Relaxed surfaces of Zn21Se22K2 (P-4m2)

Miller indices refer to the conventional cell with roughly a = 4.0 Å, c = 63.4 Å. A slab's termination, or an adsorbate's site, needn't be the most stable one. Unless it was free, the lattice is the bulk crystal's, which may come from another functional.

A (001) slab (2 K, 22 Se and 21 Zn atoms), relaxed in r2SCAN+rVV10:
45
Lattice="4.0252 0 0 0 4.0252 0 0 0 76.6299" pbc="T T F"
K 0 2.013 7.817
Se 2.013 0 9.019
Zn 0 0 10.485
Se 0 2.013 11.872
Zn 2.013 2.013 13.261
Se 2.013 0 14.655
Zn 0 0 16.047
Se 0 2.013 17.439
Zn 2.013 2.013 18.831
Se 2.013 0 20.223
Zn 0 0 21.615
Se 0 2.013 23.007
Zn 2.013 2.013 24.399
Se 2.013 0 25.791
Zn 0 0 27.182
Se 0 2.013 28.574
Zn 2.013 2.013 29.966
Se 2.013 0 31.357
Zn 0 0 32.749
Se 0 2.013 34.14
Zn 2.013 2.013 35.532
Se 2.013 0 36.923
Zn 0 0 38.315
Se 0 2.013 39.706
Zn 2.013 2.013 41.098
Se 2.013 0 42.49
Zn 0 0 43.881
Se 0 2.013 45.273
Zn 2.013 2.013 46.664
Se 2.013 0 48.056
Zn 0 0 49.448
Se 0 2.013 50.839
Zn 2.013 2.013 52.231
Se 2.013 0 53.623
Zn 0 0 55.015
Se 0 2.013 56.406
Zn 2.013 2.013 57.799
Se 2.013 0 59.19
Zn 0 0 60.583
Se 0 2.013 61.975
Zn 2.013 2.013 63.369
Se 2.013 0 64.758
Zn 0 0 66.145
Se 0 2.013 67.611
K 2.013 0 68.813

A (101) slab (6 K, 66 Se and 63 Zn atoms), relaxed in r2SCAN+rVV10 with the first 50 atoms held:
135
Lattice="4.0252 0 0 0 63.5078 0 0 0 27.6342" pbc="T T F"
K 2.013 32.524 11.628
Zn 2.013 2.4 11.732
Se 0 3.791 11.82
Zn 0 35.186 11.797
Se 2.013 36.569 11.885
Zn 2.013 7.964 12.085
Zn 0 40.74 12.15
Se 0 9.355 12.173
Se 2.013 42.131 12.238
Zn 2.013 13.529 12.438
Se 0 14.92 12.527
Zn 0 46.304 12.503
Se 2.013 47.695 12.592
Zn 2.013 19.093 12.792
Se 0 20.484 12.88
Zn 0 51.869 12.857
Se 2.013 53.26 12.945
Zn 2.013 24.658 13.145
Se 0 26.046 13.233
Zn 0 57.433 13.21
Se 2.013 58.824 13.298
K 0 30.091 13.49
Zn 0 62.998 13.563
Se 2.013 0.881 13.652
Se 0 33.596 13.713
Zn 0 5.054 13.917
Se 2.013 6.445 14.005
Zn 2.013 37.829 13.982
Se 0 39.221 14.07
Zn 0 10.619 14.27
Zn 2.013 43.394 14.335
Se 2.013 12.01 14.359
Se 0 44.785 14.423
Zn 0 16.183 14.624
Se 2.013 17.574 14.712
Zn 2.013 48.959 14.689
Se 0 50.35 14.777
Zn 0 21.748 14.977
Zn 2.013 54.523 15.042
Se 2.013 23.139 15.065
Se 0 55.914 15.13
Zn 0 27.301 15.33
Se 2.013 28.764 15.423
Zn 2.013 60.088 15.395
Se 0 61.479 15.484
K 2.013 32.269 15.645
Zn 2.013 2.144 15.749
Se 0 3.536 15.837
Zn 0 34.931 15.814
Se 2.013 36.314 15.902
Se 2.013 36.874 7.779
Se 0 9.855 7.984
Se 2.013 42.486 8.09
Se 0 15.297 8.369
Zn 0 35.702 8.426
Se 2.013 48.048 8.443
Zn 2.013 8.759 8.509
Se 0 20.847 8.729
Zn 0 41.336 8.663
Se 2.013 53.615 8.795
Zn 2.013 14.17 8.927
K 0 30.267 8.903
Zn 0 46.907 9.009
Se 0 26.431 9.051
Se 2.013 59.181 9.148
Zn 2.013 19.709 9.293
Zn 0 52.475 9.359
Se 2.013 1.297 9.548
Zn 2.013 25.287 9.633
Se 0 33.75 9.715
Zn 0 58.039 9.713
Se 2.013 6.742 9.835
Zn 2.013 38.02 9.881
Zn 0 0.131 10.093
Se 0 39.438 10.102
Zn 0 10.874 10.235
Zn 2.013 43.599 10.239
Zn 0 5.591 10.369
Se 2.013 12.248 10.359
Se 0 44.998 10.445
Zn 0 16.402 10.551
Zn 2.013 49.168 10.598
Se 2.013 17.792 10.719
Se 0 50.562 10.793
Zn 0 21.963 10.897
Zn 2.013 54.732 10.954
Se 2.013 23.374 11.055
Se 2.013 29.114 11.139
Se 0 56.127 11.144
Zn 0 27.585 11.243
Zn 2.013 60.296 11.31
Se 0 61.702 11.484
Se 0 9.045 16.104
Zn 2.013 7.613 16.239
Zn 0 40.475 16.173
Se 2.013 41.862 16.243
Zn 2.013 13.207 16.547
Se 0 14.618 16.497
Zn 0 46.007 16.572
Se 2.013 47.409 16.576
Zn 2.013 18.793 16.881
Se 0 20.191 16.857
Zn 0 51.566 16.935
Se 2.013 52.97 16.927
Zn 2.013 24.355 17.238
Se 0 25.721 17.206
Zn 0 57.135 17.29
Se 2.013 58.535 17.277
Zn 2.013 38.173 17.37
Se 2.013 0.593 17.622
Se 0 33.384 17.716
Zn 0 62.721 17.652
Zn 0 10.731 17.791
Zn 2.013 43.59 17.9
Zn 0 4.936 18.013
Se 2.013 6.28 18.159
Zn 0 16.336 18.163
K 0 29.98 18.158
Se 0 39.103 18.248
Zn 2.013 49.13 18.238
Se 2.013 11.8 18.507
Zn 0 21.91 18.531
Se 0 44.641 18.596
Zn 2.013 54.693 18.588
Se 2.013 17.393 18.866
Se 0 50.185 18.939
Zn 2.013 60.265 18.938
K 2.013 35.158 19.12
Se 2.013 22.951 19.235
Zn 2.013 2.378 19.254
Zn 0 27.02 19.263
Se 0 55.748 19.289
Se 0 61.312 19.638
Se 0 3.391 19.94
Se 2.013 28.02 19.99

A (101) slab (6 K, 66 Se and 63 Zn atoms), relaxed in r2SCAN+rVV10 with the first 49 atoms held:
135
Lattice="4.0252 0 0 0 63.5078 0 0 0 27.5079" pbc="T T F"
K 2.013 32.524 11.694
Zn 2.013 2.4 11.797
Se 0 3.791 11.885
Zn 0 35.186 11.863
Se 2.013 36.569 11.951
Zn 2.013 7.964 12.151
Se 0 9.355 12.239
Zn 0 40.74 12.215
Se 2.013 42.131 12.304
Zn 2.013 13.529 12.504
Se 0 14.92 12.592
Zn 0 46.304 12.569
Se 2.013 47.695 12.657
Zn 2.013 19.093 12.857
Se 0 20.484 12.946
Zn 0 51.869 12.922
Se 2.013 53.26 13.011
Zn 2.013 24.658 13.211
Se 0 26.046 13.299
Zn 0 57.433 13.276
Se 2.013 58.824 13.364
K 0 30.091 13.556
Zn 0 62.998 13.629
Se 2.013 0.881 13.717
Se 0 33.596 13.778
Zn 0 5.054 13.982
Zn 2.013 37.829 14.047
Se 2.013 6.445 14.071
Se 0 39.221 14.136
Zn 0 10.619 14.336
Se 2.013 12.01 14.424
Zn 2.013 43.394 14.401
Se 0 44.785 14.489
Zn 0 16.183 14.689
Se 2.013 17.574 14.778
Zn 2.013 48.959 14.754
Se 0 50.35 14.842
Zn 0 21.748 15.043
Se 2.013 23.139 15.131
Zn 2.013 54.523 15.107
Se 0 55.914 15.196
Zn 0 27.301 15.395
Se 2.013 28.764 15.488
Zn 2.013 60.088 15.461
Se 0 61.479 15.549
K 2.013 32.269 15.711
Zn 2.013 2.144 15.814
Se 0 3.536 15.903
Zn 0 34.931 15.88
Se 0 4.231 7.723
Se 2.013 36.872 7.845
Se 0 9.733 8.084
Se 2.013 42.486 8.156
Zn 2.013 3.132 8.259
Se 0 15.281 8.439
Zn 0 35.702 8.492
Se 2.013 48.048 8.507
Zn 2.013 8.606 8.642
Zn 0 41.335 8.729
Se 0 20.843 8.796
Se 2.013 53.61 8.853
Zn 2.013 14.145 9.003
K 0 30.265 8.967
Se 0 26.43 9.117
Zn 0 46.905 9.073
Se 2.013 59.157 9.171
Zn 2.013 19.703 9.361
Zn 0 52.467 9.42
Se 2.013 1.117 9.587
Zn 2.013 25.286 9.699
Zn 0 57.998 9.746
Se 0 33.749 9.781
Zn 0 5.307 9.941
Zn 2.013 38.02 9.947
Se 2.013 6.681 10.069
Zn 0 63.454 10.123
Se 0 39.437 10.168
Zn 0 10.839 10.263
Zn 2.013 43.598 10.305
Se 2.013 12.229 10.433
Se 0 44.998 10.51
Zn 0 16.395 10.606
Zn 2.013 49.164 10.663
Se 2.013 17.788 10.788
Se 0 50.561 10.857
Zn 0 21.961 10.96
Zn 2.013 54.716 11.018
Se 2.013 23.373 11.122
Se 2.013 29.114 11.205
Se 0 56.121 11.203
Zn 0 27.586 11.308
Zn 2.013 60.197 11.358
Se 0 61.638 11.559
Se 2.013 36.363 15.967
Se 0 9.059 16.207
Zn 0 40.477 16.237
Zn 2.013 7.649 16.251
Se 2.013 41.864 16.307
Zn 2.013 13.221 16.591
Se 0 14.626 16.571
Zn 0 46.008 16.638
Se 2.013 47.409 16.641
Zn 2.013 18.796 16.942
Se 0 20.193 16.924
Zn 0 51.572 17.001
Se 2.013 52.971 16.989
Zn 2.013 24.355 17.301
Se 0 25.722 17.273
Se 2.013 58.549 17.341
Zn 0 57.168 17.363
Zn 2.013 38.206 17.453
Zn 0 5.231 17.572
Zn 0 62.955 17.683
Se 2.013 0.786 17.758
Se 0 33.397 17.781
Zn 0 10.771 17.878
Zn 2.013 43.59 17.966
Zn 0 16.348 18.234
K 0 29.986 18.217
Se 2.013 6.307 18.26
Se 0 39.132 18.332
Zn 2.013 49.133 18.302
Se 2.013 11.83 18.581
Zn 0 21.913 18.597
Zn 2.013 54.706 18.646
Se 0 44.642 18.661
Se 2.013 17.402 18.936
Zn 2.013 60.383 18.933
Se 0 50.187 19.003
K 2.013 35.182 19.171
Se 2.013 22.954 19.301
Zn 0 27.027 19.324
Se 0 55.752 19.345
Se 0 61.403 19.609
Se 2.013 28.03 20.051
